Relaxed point defects in Y3Au3Sb4 (I-43d)

Each is one defect in a periodic cell, named by the atoms that it adds and removes. Nearby atoms may have rearranged, and its site needn't be the most stable one. Unless it was free, the lattice is the bulk crystal's, which may come from another functional.

One interstitial H atom (Au6HSb8Y6), relaxed in r2SCAN with the lattice free:
21
Lattice="4.9757 4.9757 -5.0285 4.9228 4.9229 4.9228 4.9757 -5.0285 4.9757" pbc="T T T"
Sb 4.121 0.84 -0.864
Sb 5.85 4.086 -0.915
Au 7.506 6.177 -0.121
Y 7.403 1.307 -0.023
Sb 0.646 0.612 0.638
Sb 9.095 4.035 0.814
Au 4.915 2.497 1.227
Y 9.936 7.317 1.28
Sb 6.647 -1.692 1.622
H 1.671 1.637 1.664
Y 6.316 4.927 2.367
Y 3.87 -0.052 2.499
Au 8.715 -0.026 2.481
Au 11.186 4.828 2.47
Sb 6.605 1.585 3.31
Sb 3.386 3.352 3.379
Au 5.036 -2.521 3.732
Y 9.933 2.419 3.809
Y 7.482 -1.193 4.95
Au 7.464 3.652 4.976
Sb 8.293 1.542 6.587
